Relaxed structures from a DFT study of interstitial Ta in GeSi3 (P-4m2)

They can include metastable forms and reference structures, such as a clean host or a free molecule. Learned potentials proposed many of the starting structures, and made any amorphous part.

A periodic cell (Ge24Si72Ta, atomic moments summing to 0.6 μB), relaxed in r2SCAN:
97
Lattice="7.7711 0 -10.9852 3.8855 11.6566 -5.4926 7.7711 3.8855 10.9852" pbc="T T T"
Si 9.719 9.717 -13.718
Si 9.709 7.796 -12.355
Si 13.605 11.629 -12.374
Si 9.731 11.663 -12.38
Ge 7.764 7.76 -10.968
Ge 11.663 7.765 -10.972
Ge 11.67 11.641 -10.981
Si 7.78 5.828 -9.555
Si 11.657 5.83 -9.566
Si 7.787 9.725 -9.582
Si 11.665 9.713 -9.568
Si 15.546 13.595 -9.583
Si 7.703 1.897 -9.506
Si 9.723 1.909 -8.186
Si 5.833 5.835 -8.232
Si 9.722 5.812 -8.225
Si 9.723 9.702 -8.235
Si 13.609 9.703 -8.236
Si 13.604 13.592 -8.244
Si 5.827 3.911 -6.875
Si 9.719 3.876 -6.888
Si 5.836 7.771 -6.872
Si 9.717 7.767 -6.888
Si 13.605 7.771 -6.89
Si 5.851 11.608 -6.906
Si 9.735 11.655 -6.906
Si 13.606 11.653 -6.901
Ge 3.893 0.005 -5.497
Ge 3.887 3.878 -5.479
Ge 7.781 3.882 -5.49
Ge 11.66 3.881 -5.491
Ge 3.887 7.767 -5.484
Ge 7.783 7.759 -5.482
Ge 11.663 7.77 -5.491
Ge 7.847 11.563 -5.471
Ge 11.668 11.653 -5.501
Ge 15.55 11.655 -5.502
Ge 19.372 15.457 -5.461
Si 3.904 1.947 -4.083
Si 7.779 1.938 -4.094
Si 3.896 5.827 -4.08
Si 7.783 5.823 -4.075
Si 11.668 5.831 -4.087
Si 11.659 9.72 -4.09
Si 15.537 9.718 -4.097
Si 11.679 13.599 -4.095
Si 15.562 13.598 -4.088
Si 3.9 9.682 -4.042
Si 7.783 9.679 -4.046
Si 5.842 1.927 -2.756
Si 13.609 5.817 -2.751
Si 13.599 9.706 -2.753
Si 17.482 9.777 -2.767
Si 5.842 5.82 -2.741
Si 9.73 5.825 -2.743
Si 5.842 9.688 -2.722
Si 9.73 9.703 -2.732
Si 9.768 13.608 -2.716
Si 13.622 13.589 -2.746
Si 1.966 3.971 -1.483
Si 5.847 3.871 -1.423
Si 9.72 3.884 -1.408
Si 13.597 3.883 -1.409
Si 5.836 7.757 -1.382
Si 9.728 7.769 -1.395
Si 13.603 7.762 -1.418
Si 13.604 11.647 -1.403
Si 9.716 11.651 -1.391
Ta 1.938 1.946 0.012
Ge 3.935 3.913 -0.008
Ge 7.78 3.88 -0.004
Ge 11.66 3.881 -0.003
Ge 7.785 7.765 0.008
Ge 11.673 7.768 0
Ge 15.519 7.799 -0.01
Ge 7.774 11.642 0.007
Ge 11.666 11.652 0.002
Si 7.772 5.824 1.405
Si 11.654 5.832 1.398
Si 7.783 9.709 1.418
Si 11.666 9.712 1.409
Si 11.65 13.608 1.4
Si 3.962 1.901 1.462
Si 5.835 5.829 2.748
Si 9.712 5.82 2.744
Si 9.714 13.592 2.744
Si 13.602 13.575 2.733
Si 13.562 5.848 2.779
Si 9.726 9.701 2.752
Si 5.839 3.905 4.109
Si 9.723 3.884 4.089
Si 9.723 7.765 4.096
Si 9.724 11.654 4.091
Ge 7.789 3.894 5.5
Ge 7.776 7.766 5.49
Si 7.779 5.841 6.906
Si 9.731 5.843 8.196

A periodic cell (Ge12Si36Ta, charge +2, atomic moments summing to 1.5 μB), relaxed in r2SCAN:
49
Lattice="-3.8855 -7.7711 -5.4926 3.8855 -7.7711 5.4926 -7.7711 3.8855 5.4926" pbc="T T T"
Si -1.943 -9.71 -2.738
Si -5.899 -5.836 -2.692
Si -1.934 -5.824 -2.688
Si -1.964 -11.66 -1.427
Si -5.827 -7.793 -1.387
Si -1.943 -7.786 -1.398
Si -5.802 -3.863 -1.415
Si -1.942 -3.862 -1.399
Ge -0.057 -11.591 0.007
Ge -7.767 -7.777 0.012
Ge -3.883 -7.769 0.003
Ge -0.007 -7.759 0.008
Ge -7.717 -3.941 0.002
Ge -3.877 -3.883 0.006
Ge -0.007 -3.887 0.01
Ge -0.063 -0.055 0.021
Si -3.867 -9.715 1.387
Si 0.004 -9.685 1.419
Si -7.79 -5.851 1.414
Si -3.86 -5.829 1.384
Si -0.006 -5.823 1.398
Si 0.002 -1.966 1.428
Si -3.862 -1.943 1.389
Si -0.089 -13.593 1.468
Si -7.686 -1.94 1.461
Si -5.818 -9.735 2.69
Si -1.945 -9.711 2.738
Si -5.817 -5.762 2.694
Si -1.938 -5.819 2.746
Si 1.934 -5.824 2.74
Si 1.937 -9.71 2.753
Si -5.752 -1.948 2.794
Si -1.944 -1.948 2.757
Si -5.83 -11.753 4.029
Si -5.818 -7.682 4.027
Si -1.912 -7.772 4.054
Si 1.924 -7.761 4.066
Si -5.83 -3.893 4.121
Si -1.944 -3.887 4.086
Si -5.832 -0.002 4.12
Ta -5.836 -9.712 5.479
Ge 0.003 -7.776 5.492
Ge -3.814 -7.725 5.491
Ge -3.871 -3.886 5.498
Ge -0.006 -3.88 5.486
Si -3.91 -5.813 6.903
Si -0.003 -5.825 6.863
Si -3.907 -1.948 6.892
Si -1.948 -5.902 8.195

A periodic cell (Ge24Si72Ta, charge +2, atomic moments summing to 1.6 μB), relaxed in r2SCAN:
97
Lattice="7.7711 0 -10.9852 3.8855 11.6566 -5.4926 7.7711 3.8855 10.9852" pbc="T T T"
Si 9.717 7.789 -12.368
Si 9.723 11.643 -12.372
Si 13.605 11.633 -12.379
Ge 11.664 7.777 -10.986
Ge 11.665 11.653 -10.983
Si 7.777 5.859 -9.553
Si 11.657 5.861 -9.557
Si 7.795 9.719 -9.593
Si 11.671 9.717 -9.577
Si 15.538 13.6 -9.584
Si 7.679 1.943 -9.522
Si 9.724 1.932 -8.192
Si 9.719 5.833 -8.228
Si 9.726 9.704 -8.245
Si 13.61 9.708 -8.238
Si 13.602 13.593 -8.242
Si 5.83 3.901 -6.873
Si 9.717 3.9 -6.888
Si 5.833 7.755 -6.875
Si 9.72 7.778 -6.887
Si 13.602 7.773 -6.891
Si 5.836 11.56 -6.946
Si 9.744 11.657 -6.916
Si 13.601 11.654 -6.901
Ge 7.777 3.883 -5.489
Ge 11.659 3.882 -5.489
Ge 7.781 7.762 -5.493
Ge 11.663 7.771 -5.495
Ge 7.839 11.59 -5.486
Ge 11.668 11.651 -5.494
Ge 15.541 11.659 -5.503
Ge 19.364 15.477 -5.484
Si 3.909 1.944 -4.095
Si 7.784 1.943 -4.095
Si 3.908 5.828 -4.097
Si 7.785 5.828 -4.085
Si 11.653 5.834 -4.095
Si 3.897 9.684 -4.06
Si 7.775 9.684 -4.06
Si 11.656 9.716 -4.094
Si 15.524 9.715 -4.107
Si 11.685 13.602 -4.105
Si 15.55 13.597 -4.092
Si 5.843 1.935 -2.759
Si 5.841 5.828 -2.752
Si 13.594 5.823 -2.759
Si 13.596 9.716 -2.755
Si 17.483 9.785 -2.8
Si 9.723 5.823 -2.746
Si 5.836 9.696 -2.734
Si 9.727 9.702 -2.744
Si 9.797 13.597 -2.694
Si 13.616 13.595 -2.746
Si 17.482 13.599 -2.745
Si 1.951 3.987 -1.454
Si 5.865 3.879 -1.429
Si 9.718 3.882 -1.41
Si 13.575 3.886 -1.426
Si 5.835 7.761 -1.392
Si 9.713 7.766 -1.403
Si 13.572 7.767 -1.428
Si 9.711 11.636 -1.389
Si 13.595 11.655 -1.406
Ta 1.94 1.946 -0.002
Ge 3.959 3.945 0.004
Ge 7.785 3.889 -0.001
Ge 11.652 3.876 -0.003
Ge 7.777 7.772 0
Ge 11.653 7.774 -0.003
Ge 15.476 7.833 0
Ge 11.661 11.643 -0.003
Ge 7.773 11.652 0.007
Ge 15.535 11.656 -0.008
Si 7.77 5.834 1.398
Si 11.636 5.828 1.385
Si 7.776 9.712 1.407
Si 11.657 9.712 1.406
Si 11.635 13.601 1.386
Si 3.989 1.944 1.459
Si 5.839 5.833 2.748
Si 9.706 5.825 2.742
Si 9.716 9.709 2.745
Si 13.593 9.708 2.748
Si 13.597 13.527 2.691
Si 9.708 13.587 2.74
Si 13.527 5.83 2.793
Si 5.829 3.909 4.106
Si 9.715 3.888 4.083
Si 9.714 7.769 4.086
Si 9.712 11.653 4.089
Ge 7.784 3.888 5.491
Ge 11.65 3.885 5.484
Ge 7.776 7.767 5.485
Ge 11.646 7.771 5.49
Ge 11.65 11.653 5.484
Si 7.76 5.835 6.896
Si 9.723 5.825 8.192

A periodic cell (Ge12Si36Ta, charge +3), relaxed in HSE06:
49
Lattice="-3.8855 -7.7711 -5.4926 3.8855 -7.7711 5.4926 -7.7711 3.8855 5.4926" pbc="T T T"
Si -1.948 -9.706 -2.729
Si -5.897 -5.819 -2.715
Si -1.938 -5.835 -2.605
Si -1.96 -11.667 -1.427
Si -5.817 -7.782 -1.403
Si -1.944 -7.811 -1.363
Si -1.955 -3.854 -1.364
Si -5.796 -3.85 -1.416
Ge -3.892 -11.627 -0.005
Ge -0.031 -11.607 -0.016
Ge -7.753 -7.772 -0.008
Ge -3.896 -7.771 0.005
Ge -0.008 -7.775 0.02
Ge -7.729 -3.933 -0.033
Ge -3.893 -3.887 0.027
Ge -0.015 -3.876 0.018
Ge -0.073 -0.062 -0.009
Si -3.898 -9.702 1.409
Si 0.008 -9.715 1.426
Si -7.807 -5.843 1.407
Si -3.852 -5.842 1.393
Si 0 -5.824 1.391
Si -0.006 -1.952 1.44
Si -3.868 -1.942 1.389
Si -0.024 -13.624 1.51
Si -7.746 -1.892 1.517
Si -5.848 -9.733 2.725
Si -1.957 -9.707 2.73
Si -1.925 -5.81 2.741
Si -5.828 -5.724 2.665
Si 1.944 -9.735 2.752
Si -5.757 -1.958 2.784
Si -1.956 -1.945 2.76
Si -5.866 -11.787 4.032
Si -1.892 -7.767 4.034
Si 1.925 -7.77 4.037
Si -5.788 -7.649 4.031
Si -5.836 -3.894 4.139
Si -1.939 -3.882 4.085
Si -5.845 -0.013 4.129
Ge -3.8 -7.71 5.446
Ta -5.81 -9.72 5.468
Ge 0.012 -7.783 5.481
Ge -3.865 -3.885 5.489
Si 0.02 -5.815 6.831
Si -3.906 -5.818 6.895
Si -3.907 -1.952 6.891
Si -1.92 -5.94 8.159
Si -5.839 -1.939 8.221

A periodic cell (Ge12Si36Ta, charge +2, net moment 3 μB), relaxed in HSE06:
49
Lattice="-3.8855 -7.7711 -5.4926 3.8855 -7.7711 5.4926 -7.7711 3.8855 5.4926" pbc="T T T"
Ta -3.892 -7.771 -2.761
Si -5.855 -5.79 -2.741
Si -1.979 -11.671 -1.408
Si -5.815 -3.874 -1.391
Si -1.985 -3.88 -1.412
Si -5.931 -7.766 -1.311
Si -1.84 -7.766 -1.324
Ge -3.886 -11.662 0.013
Ge -7.761 -3.881 -0.005
Ge -3.891 -3.877 0.013
Ge -3.871 -7.765 0.086
Si 0.002 -13.501 1.303
Si -0.011 -2.054 1.31
Si -3.879 -9.74 1.407
Si -0.008 -9.733 1.436
Si -7.762 -5.796 1.4
Si -3.884 -5.795 1.413
Si -0.009 -5.823 1.434
Si -7.756 -1.949 1.378
Si -3.889 -1.928 1.388
Si -5.82 -9.717 2.743
Si -9.692 -5.856 2.746
Si -5.826 -5.828 2.749
Si -9.675 -1.924 2.742
Si -5.824 -1.949 2.736
Si -1.951 -9.709 2.761
Si -1.951 -5.825 2.761
Si -1.976 -1.976 2.766
Si -5.823 0.009 4.038
Si -5.79 -11.659 4.068
Si -5.791 -7.777 4.067
Si -1.951 -7.767 4.088
Si 1.907 -7.777 4.077
Si -5.798 -3.886 4.071
Si -1.932 -3.896 4.11
Ge -7.765 -7.684 5.409
Ge -7.779 -0.096 5.414
Ge -3.88 -7.77 5.498
Ge -0.012 -7.772 5.487
Ge -3.88 -3.895 5.498
Ge -7.671 -3.893 5.557
Ge -3.98 -0.004 5.564
Si -3.885 -5.833 6.887
Si 0.001 -5.844 6.875
Si -3.879 -1.973 6.907
Si -5.818 -5.831 8.236
Si -1.939 -5.816 8.217
Si -5.824 -1.948 8.241
Ge -3.877 -3.909 10.887

A periodic cell (Ge12Si36Ta, charge +1), relaxed in HSE06:
49
Lattice="-3.8855 -7.7711 -5.4926 3.8855 -7.7711 5.4926 -7.7711 3.8855 5.4926" pbc="T T T"
Si -1.956 -9.765 -2.763
Ta -3.886 -7.782 -2.792
Si -5.835 -5.749 -2.732
Si -2.003 -11.677 -1.429
Si -5.823 -3.87 -1.364
Si -1.994 -3.874 -1.437
Si -5.845 -7.774 -1.303
Si -1.916 -7.719 -1.333
Ge -3.879 -11.672 0.031
Ge -7.778 -3.872 0.014
Ge -3.882 -3.878 0.009
Ge -0.017 -0.045 0.021
Ge -3.857 -7.771 0.148
Si 0.001 -13.397 1.415
Si -3.874 -9.755 1.43
Si -0.017 -9.765 1.399
Si -7.774 -5.801 1.407
Si -3.874 -5.783 1.426
Si -0.01 -5.814 1.391
Si -0.022 -2.185 1.397
Si -7.753 -1.927 1.377
Si -3.866 -1.942 1.385
Si -5.831 -9.723 2.737
Si 1.931 -9.71 2.732
Si -5.823 -5.812 2.74
Si -5.809 -1.959 2.714
Si -9.672 -1.888 2.722
Si -1.938 -9.718 2.767
Si -1.93 -5.81 2.759
Si -1.947 -2.022 2.75
Si -5.783 -7.77 4.044
Si -5.802 0.004 4
Si -5.837 -11.641 4.111
Si -1.929 -7.76 4.072
Si 1.926 -7.781 4.087
Si -5.81 -3.882 4.076
Si -1.926 -3.898 4.126
Ge -7.762 -0.083 5.341
Ge -7.773 -7.727 5.352
Ge -3.868 -7.765 5.478
Ge -0.002 -7.769 5.497
Ge -7.725 -3.907 5.518
Ge -3.886 -3.899 5.497
Ge -3.943 0.012 5.512
Si -3.897 -5.835 6.889
Si 0.002 -5.841 6.905
Si -3.879 -1.958 6.881
Si -1.955 -5.795 8.228
Si -5.826 -1.954 8.222

A periodic cell (Ge12Si36Ta, net moment 1 μB), relaxed in HSE06:
49
Lattice="-3.8855 -7.7711 -5.4926 3.8855 -7.7711 5.4926 -7.7711 3.8855 5.4926" pbc="T T T"
Ta -3.881 -7.778 -2.754
Si -1.95 -9.74 -2.749
Si -5.83 -5.777 -2.73
Si -1.996 -11.664 -1.43
Si -5.817 -3.881 -1.383
Si -1.991 -3.885 -1.43
Si -5.875 -7.785 -1.316
Si -1.888 -7.723 -1.34
Ge -3.88 -11.67 0.025
Ge -7.764 -3.875 0.007
Ge -3.888 -3.876 0.013
Ge -3.859 -7.768 0.116
Si -0.015 -2.09 1.34
Si 0.001 -13.483 1.35
Si -0.017 -9.76 1.41
Si -3.875 -9.74 1.415
Si -7.781 -5.802 1.409
Si -3.879 -5.793 1.419
Si -0.01 -5.816 1.403
Si -7.761 -1.932 1.382
Si -3.861 -1.941 1.397
Si -5.82 -9.725 2.74
Si 1.929 -9.714 2.744
Si -5.825 -5.81 2.741
Si 1.937 -5.836 2.741
Si -5.814 -1.95 2.722
Si -9.677 -1.905 2.731
Si -1.945 -9.717 2.768
Si -1.937 -5.815 2.761
Si -1.941 -2.001 2.765
Si -5.825 0.008 4.024
Si -5.815 -11.649 4.093
Si -5.8 -7.769 4.053
Si -1.935 -7.762 4.075
Si 1.924 -7.776 4.077
Si -5.808 -3.88 4.079
Si -1.922 -3.895 4.112
Ge -7.781 -7.732 5.393
Ge -7.782 -0.069 5.394
Ge -3.874 -7.769 5.482
Ge 0.001 -7.774 5.497
Ge -7.718 -3.903 5.534
Ge -3.879 -3.898 5.496
Ge -3.947 0.01 5.524
Si -3.899 -5.838 6.893
Si 0.014 -5.842 6.899
Si -3.882 -1.959 6.892
Si -1.945 -5.803 8.222
Ge -3.885 -3.929 10.943

A periodic cell (Ge12Si36Ta, charge -1), relaxed in HSE06:
49
Lattice="-3.8855 -7.7711 -5.4926 3.8855 -7.7711 5.4926 -7.7711 3.8855 5.4926" pbc="T T T"
Si -1.94 -9.728 -2.715
Si -5.876 -5.853 -2.724
Si -1.938 -5.827 -2.688
Si -1.915 -11.678 -1.404
Si -5.829 -7.804 -1.387
Si -1.945 -7.778 -1.406
Si -5.814 -3.898 -1.414
Si -1.948 -3.897 -1.38
Ge -3.868 -11.657 -0.003
Ge -0.013 -11.609 0.042
Ge -3.872 -7.816 0.011
Ge -0.014 -7.786 0.025
Ge -7.718 -3.968 0.011
Ge -3.883 -3.896 0.018
Ge -0.004 -3.898 0.027
Ge -0.014 -0.093 0.041
Si -0.069 -13.628 1.449
Si -3.872 -9.737 1.42
Si 0.012 -9.715 1.433
Si -7.808 -5.868 1.406
Si -3.888 -5.863 1.393
Si 0.008 -5.84 1.406
Si -3.869 -1.957 1.402
Si 0.014 -1.979 1.439
Si -7.727 -1.946 1.453
Si -5.791 -9.768 2.738
Si -5.849 -5.825 2.72
Si -1.94 -5.843 2.744
Si -1.931 -9.727 2.756
Si 1.93 -9.733 2.783
Si -5.787 -1.968 2.785
Si -1.94 -1.978 2.768
Si -5.796 -11.776 4.045
Si -5.791 -7.722 4.045
Si -1.931 -7.783 4.066
Si 1.965 -7.791 4.095
Si -5.845 -3.928 4.112
Si -1.95 -3.92 4.107
Si -5.845 -0.009 4.103
Ta -5.821 -9.739 5.502
Ge 0.009 -7.789 5.491
Ge -3.819 -7.74 5.507
Ge -3.894 -3.901 5.516
Ge -3.9 -0.034 5.513
Si -3.934 -5.842 6.901
Si -0.028 -5.835 6.871
Si -3.873 -1.967 6.909
Si -1.981 -5.883 8.209
Si -5.813 -1.964 8.252

A periodic cell (Ge12Si36Ta, charge -3), relaxed in HSE06:
49
Lattice="-3.8855 -7.7711 -5.4926 3.8855 -7.7711 5.4926 -7.7711 3.8855 5.4926" pbc="T T T"
Si -1.926 -9.718 -2.716
Si -5.87 -5.828 -2.733
Si -1.92 -5.828 -2.691
Si -1.928 -11.667 -1.415
Si -5.832 -7.772 -1.418
Si -1.927 -7.769 -1.408
Si -5.833 -3.872 -1.429
Si -1.932 -3.87 -1.43
Ge -3.878 -11.636 0.005
Ge -7.761 -7.78 0.037
Ge -3.869 -7.78 0.003
Ge 0.006 -7.789 0.033
Ge -7.73 -3.944 0.036
Ge -3.865 -3.868 -0.036
Ge -0.002 -3.863 0.018
Ge -0.014 -0.032 0.05
Si -3.906 -9.707 1.428
Si 0.005 -9.724 1.429
Si -7.783 -5.854 1.433
Si -3.873 -5.801 1.373
Si 0.001 -5.822 1.387
Si -3.885 -1.952 1.393
Si -7.712 -1.943 1.444
Si 0.029 -1.94 1.424
Si -0.053 -13.563 1.51
Si -5.856 -9.751 2.72
Si -1.943 -9.712 2.749
Si -5.796 -5.788 2.705
Si -1.94 -5.821 2.74
Si 1.943 -5.84 2.748
Si -1.934 -1.943 2.741
Si -5.791 -1.951 2.783
Si -5.897 -7.717 3.922
Si -5.809 -11.738 4.024
Si -1.949 -7.766 4.072
Si 1.969 -7.774 4.078
Si -5.836 -3.906 4.102
Si -1.951 -3.884 4.09
Si -5.826 0.012 4.114
Ta -5.845 -9.705 5.504
Ge 0.014 -7.775 5.5
Ge -7.764 -7.698 5.469
Ge -3.879 -7.741 5.474
Ge -3.893 -3.897 5.504
Si -3.916 -5.844 6.874
Si -0.033 -5.819 6.875
Si -3.91 -1.953 6.899
Si -1.975 -5.862 8.22
Si -5.82 -5.821 8.244

A periodic cell (Ge12Si36Ta, charge +5), relaxed in HSE06:
49
Lattice="-3.8855 -7.7711 -5.4926 3.8855 -7.7711 5.4926 -7.7711 3.8855 5.4926" pbc="T T T"
Si -1.945 -9.726 -2.728
Si -5.924 -5.86 -2.669
Si -1.929 -5.852 -2.65
Si -1.973 -11.691 -1.433
Si -5.806 -7.827 -1.381
Si -1.95 -7.819 -1.374
Si -5.781 -3.87 -1.41
Si -1.942 -3.882 -1.376
Ge -0.063 -11.606 -0.003
Ge -3.892 -7.78 0.012
Ge -0.02 -7.774 0.016
Ge -7.706 -3.971 0.005
Ge -3.884 -3.931 0.026
Ge -0.017 -3.913 0.025
Ge -0.092 -0.08 0.039
Si -3.856 -9.733 1.391
Si 0.012 -9.701 1.432
Si -7.797 -5.892 1.428
Si -3.837 -5.866 1.412
Si -0.017 -5.848 1.416
Si -3.859 -1.975 1.39
Si -0.064 -13.597 1.513
Si -7.689 -1.955 1.492
Si -0.006 -1.992 1.459
Si -5.815 -9.745 2.657
Si -1.946 -9.731 2.737
Si 1.922 -5.844 2.734
Si -5.814 -5.736 2.676
Si 1.938 -9.737 2.772
Si -1.931 -5.838 2.767
Si -5.711 -1.977 2.822
Si -1.954 -1.975 2.769
Si -5.849 -11.778 4.028
Si -5.792 -7.698 4.027
Si -1.9 -7.803 4.061
Si 1.905 -7.764 4.07
Si -1.937 -3.904 4.095
Si -5.838 -3.914 4.17
Si -5.844 -0.026 4.16
Ta -5.844 -9.742 5.457
Ge -0.004 -7.804 5.509
Ge -3.792 -7.736 5.51
Ge -3.85 -3.905 5.5
Ge -0.006 -3.891 5.481
Ge -3.858 -0.032 5.49
Si 0.022 -5.83 6.85
Si -3.912 -5.817 6.934
Si -3.919 -1.967 6.907
Si -1.922 -5.967 8.175

A periodic cell (Ge12Si36Ta, charge -2, net moment 1 μB), relaxed in HSE06:
49
Lattice="-3.8855 -7.7711 -5.4926 3.8855 -7.7711 5.4926 -7.7711 3.8855 5.4926" pbc="T T T"
Si -1.937 -9.733 -2.71
Si -5.87 -5.852 -2.724
Si -1.934 -5.837 -2.686
Si -1.911 -11.682 -1.402
Si -5.833 -7.797 -1.396
Si -1.938 -7.783 -1.402
Si -5.823 -3.898 -1.414
Si -1.94 -3.893 -1.4
Ge -3.866 -11.656 0.004
Ge 0.01 -11.613 0.021
Ge -3.873 -7.81 0.011
Ge -0.006 -7.798 0.035
Ge -7.725 -3.964 0.026
Ge -3.873 -3.891 0.001
Ge -0.002 -3.894 0.026
Ge -0.019 -0.077 0.044
Si -3.884 -9.732 1.428
Si 0.009 -9.73 1.434
Si -7.801 -5.867 1.42
Si -3.888 -5.848 1.39
Si 0.003 -5.843 1.403
Si -3.877 -1.961 1.405
Si 0.019 -1.972 1.436
Si -0.064 -13.616 1.478
Si -7.719 -1.959 1.451
Si -5.819 -9.774 2.734
Si -5.833 -5.822 2.719
Si -1.944 -5.844 2.746
Si -1.934 -9.731 2.76
Si 1.939 -9.731 2.772
Si 1.95 -5.853 2.759
Si -5.79 -1.967 2.79
Si -1.937 -1.971 2.762
Si -5.815 -11.768 4.034
Si -5.806 -7.729 3.995
Si -1.936 -7.785 4.073
Si 1.963 -7.793 4.09
Si -5.846 -3.928 4.113
Si -1.947 -3.913 4.103
Si -5.831 -0.01 4.116
Ta -5.829 -9.733 5.505
Ge 0.012 -7.794 5.501
Ge -3.839 -7.746 5.502
Ge -3.893 -3.904 5.514
Ge -3.887 -0.03 5.528
Si -3.922 -5.846 6.897
Si -0.026 -5.839 6.875
Si -3.89 -1.968 6.913
Si -1.972 -5.888 8.22

A periodic cell (Ge12Si36Ta, charge +4, net moment 1 μB), relaxed in HSE06:
49
Lattice="-3.8855 -7.7711 -5.4926 3.8855 -7.7711 5.4926 -7.7711 3.8855 5.4926" pbc="T T T"
Si -1.946 -9.707 -2.734
Si -5.912 -5.83 -2.697
Si -1.94 -5.834 -2.636
Si -1.969 -11.667 -1.432
Si -5.815 -7.793 -1.394
Si -1.947 -7.809 -1.372
Si -5.79 -3.852 -1.416
Si -1.95 -3.856 -1.376
Ge -0.05 -11.585 -0.01
Ge -7.75 -7.775 -0.007
Ge -3.896 -7.764 0.005
Ge -0.01 -7.757 0.009
Ge -7.718 -3.952 -0.018
Ge -3.889 -3.891 0.021
Ge -0.014 -3.888 0.011
Ge -0.078 -0.061 0.009
Si -3.871 -9.711 1.393
Si 0.008 -9.687 1.425
Si -7.797 -5.86 1.419
Si -3.846 -5.839 1.391
Si -0.013 -5.824 1.401
Si -0.003 -1.967 1.441
Si -3.859 -1.946 1.389
Si -0.05 -13.59 1.502
Si -7.724 -1.923 1.495
Si -5.831 -9.728 2.68
Si -1.949 -9.709 2.734
Si 1.923 -5.821 2.727
Si -5.814 -5.717 2.667
Si 1.94 -9.72 2.76
Si -1.935 -5.816 2.751
Si -5.742 -1.956 2.787
Si -1.95 -1.947 2.76
Si -5.848 -11.778 4.024
Si -1.895 -7.775 4.048
Si -5.799 -7.66 4.028
Si 1.913 -7.753 4.051
Si -5.833 -3.889 4.146
Si -1.937 -3.883 4.082
Si -5.841 -0.014 4.137
Ta -5.834 -9.723 5.445
Ge 0.004 -7.784 5.494
Ge -3.803 -7.712 5.475
Ge -3.856 -3.882 5.488
Ge -0.009 -3.869 5.482
Si 0.016 -5.816 6.839
Si -3.914 -5.802 6.908
Si -3.917 -1.948 6.894
Si -1.928 -5.949 8.159

A periodic cell (Ge12Si36Ta, charge +3, net moment 2 μB), relaxed in HSE06:
49
Lattice="-3.8855 -7.7711 -5.4926 3.8855 -7.7711 5.4926 -7.7711 3.8855 5.4926" pbc="T T T"
Si -1.947 -9.715 -2.732
Si -5.894 -5.823 -2.696
Si -1.933 -5.83 -2.662
Si -1.974 -11.664 -1.417
Si -5.819 -7.792 -1.397
Si -1.944 -7.801 -1.384
Si -5.799 -3.853 -1.404
Si -1.942 -3.857 -1.39
Ge -0.049 -11.58 -0.005
Ge -7.752 -7.785 0
Ge -3.894 -7.766 0.002
Ge -0.008 -7.761 0.008
Ge -7.731 -3.956 -0.006
Ge -3.879 -3.884 0.011
Ge -0.006 -3.892 0.008
Ge -0.068 -0.075 0.008
Si -3.877 -9.706 1.404
Si 0.004 -9.686 1.425
Si -7.804 -5.866 1.409
Si -3.849 -5.832 1.38
Si -0.005 -5.826 1.398
Si -0.001 -1.978 1.434
Si -3.863 -1.945 1.389
Si -0.059 -13.601 1.475
Si -7.709 -1.93 1.472
Si -5.829 -9.722 2.718
Si -1.948 -9.707 2.744
Si -1.935 -5.816 2.745
Si 1.927 -5.822 2.74
Si -5.819 -5.732 2.656
Si 1.941 -9.713 2.754
Si -5.754 -1.95 2.788
Si -1.948 -1.947 2.755
Si -5.847 -11.805 4.053
Si -1.902 -7.769 4.054
Si 1.917 -7.759 4.06
Si -5.812 -7.625 4.053
Si -5.833 -3.893 4.13
Si -1.942 -3.883 4.084
Si -5.833 -0.004 4.124
Ta -5.834 -9.716 5.438
Ge 0.005 -7.782 5.491
Ge -3.809 -7.715 5.479
Ge -3.866 -3.884 5.492
Ge -0.018 -3.871 5.493
Si 0.021 -5.822 6.844
Si -3.913 -5.806 6.899
Si -3.908 -1.952 6.903
Si -1.928 -5.924 8.154

A periodic cell (Ge12Si36Ta, charge +1, net moment 2 μB), relaxed in HSE06:
49
Lattice="-3.8855 -7.7711 -5.4926 3.8855 -7.7711 5.4926 -7.7711 3.8855 5.4926" pbc="T T T"
Si -1.944 -9.711 -2.726
Si -5.89 -5.821 -2.716
Si -1.929 -5.829 -2.661
Si -1.945 -11.667 -1.421
Si -5.824 -7.78 -1.398
Si -1.944 -7.785 -1.39
Si -5.815 -3.86 -1.413
Si -1.946 -3.869 -1.385
Ge -3.884 -11.63 -0.008
Ge -0.025 -11.607 -0.002
Ge -7.766 -7.776 0.007
Ge -3.884 -7.78 0.002
Ge -0.011 -7.774 0.017
Ge -7.736 -3.928 -0.003
Ge -3.886 -3.88 0.01
Ge -0.008 -3.877 0.017
Ge -0.056 -0.075 0.009
Si -3.88 -9.704 1.406
Si 0.009 -9.711 1.419
Si -7.805 -5.841 1.404
Si -3.873 -5.835 1.383
Si 0.003 -5.825 1.39
Si 0.004 -1.96 1.437
Si -3.865 -1.939 1.388
Si -0.058 -13.636 1.474
Si -7.716 -1.911 1.481
Si -5.818 -9.732 2.725
Si -1.942 -9.706 2.74
Si -5.836 -5.759 2.69
Si -1.936 -5.812 2.733
Si 1.939 -9.726 2.754
Si -5.764 -1.944 2.788
Si -1.948 -1.949 2.76
Si -5.853 -11.76 4.035
Si -1.915 -7.759 4.044
Si -5.8 -7.672 4.022
Si 1.938 -7.774 4.057
Si -5.84 -3.894 4.12
Si -1.948 -3.889 4.092
Si -5.838 0.006 4.116
Ta -5.823 -9.715 5.494
Ge 0.007 -7.774 5.48
Ge -3.817 -7.723 5.466
Ge -3.883 -3.887 5.499
Si -0.003 -5.815 6.845
Si -3.91 -5.827 6.892
Si -3.888 -1.949 6.894
Si -1.943 -5.893 8.186
Si -5.827 -1.944 8.228
